Relaxed structures: In0.5Ga0.5As/AlAs0.5Sb0.5 on InP(001)

Each layer is strained to the substrate's lattice, and an alloy is one quasirandom cell.

A superlattice of the two layers (Al24As38Ga12In12Sb10), relaxed in r2SCAN:
96
Lattice="8.3226 0 0 0 8.3226 0 0 0 35.3396" pbc="T T T"
Ga 8.303 4.169 0.546
Ga 4.174 4.1 0.6
In 8.281 8.315 0.639
Ga 4.206 0.056 0.656
As 2.067 4.144 1.913
As 2.186 0.021 2.044
As 6.247 4.223 1.992
As 6.137 8.253 2.165
In 2.118 6.202 3.543
Ga 6.198 6.189 3.522
In 2.105 2.125 3.588
In 6.224 2.129 3.604
As 8.208 6.234 4.949
As 0.008 2.077 5.13
As 4.272 6.13 5.074
As 4.161 2.195 5.216
Ga 4.204 4.205 6.622
In 8.287 4.211 6.619
In 4.199 8.283 6.615
In 8.277 8.263 6.622
As 2.189 4.273 8.036
As 6.138 4.169 8.154
As 2.08 8.209 8.153
As 6.235 0.001 8.271
In 2.117 2.118 9.559
Ga 6.202 2.121 9.587
Ga 2.123 6.199 9.556
Ga 6.208 6.21 9.575
As 0.007 6.13 10.877
As 8.221 2.2 10.986
As 4.163 6.234 10.994
As 4.261 2.084 11.106
Ga 4.193 4.2 12.432
Ga 8.283 4.205 12.414
Ga 4.193 8.28 12.422
In 8.304 8.29 12.38
As 2.076 4.172 13.74
As 2.177 8.317 13.817
As 6.239 4.278 13.861
As 6.159 8.204 13.893
In 6.21 2.076 15.323
In 2.112 2.107 15.356
In 2.095 6.22 15.381
Ga 6.227 6.247 15.379
As 8.305 2.063 16.889
As 4.267 6.241 16.894
As 8.217 6.254 16.858
As 4.179 2.08 16.975
Al 8.217 4.15 18.197
Al 8.297 0.007 18.259
Al 4.276 4.179 18.267
Al 4.184 8.307 18.303
As 2.06 0.001 19.646
As 6.26 0.011 19.682
As 6.272 4.144 19.709
Sb 2.061 4.172 19.708
Al 6.325 6.25 21.041
Al 6.255 2.064 21.099
Al 1.977 6.376 21.15
Al 2.073 1.96 21.174
As 4.192 2.026 22.519
As 8.297 2.042 22.527
Sb 4.186 6.272 22.597
As 8.277 6.287 22.552
Al 8.314 4.156 23.863
Al 8.223 0.014 23.978
Al 4.16 4.013 23.981
Al 4.278 0.126 24.099
Sb 2.049 0.041 25.535
As 6.292 0.056 25.519
Sb 2.037 4.111 25.534
Sb 6.277 4.128 25.536
Al 6.252 6.377 26.956
Al 6.356 1.966 27.08
Al 2.082 6.24 27.082
Al 1.945 2.071 27.206
Sb 4.192 2.034 28.615
As 8.268 2.029 28.642
Sb 4.209 6.296 28.628
Sb 8.284 6.274 28.636
Al 8.201 4.037 30.067
Al 4.305 4.156 30.15
Al 8.314 0.107 30.197
Al 4.161 0.015 30.309
As 6.278 0.038 31.64
As 2.038 0.059 31.644
Sb 2.07 4.122 31.559
As 6.276 4.116 31.612
Al 6.349 6.23 32.937
Al 1.958 6.326 33.006
Al 6.238 2.084 33.073
Al 2.094 2.019 33.169
As 8.296 6.178 34.43
Sb 4.172 6.261 34.442
As 4.2 2.057 34.528
As 8.293 2.147 34.46
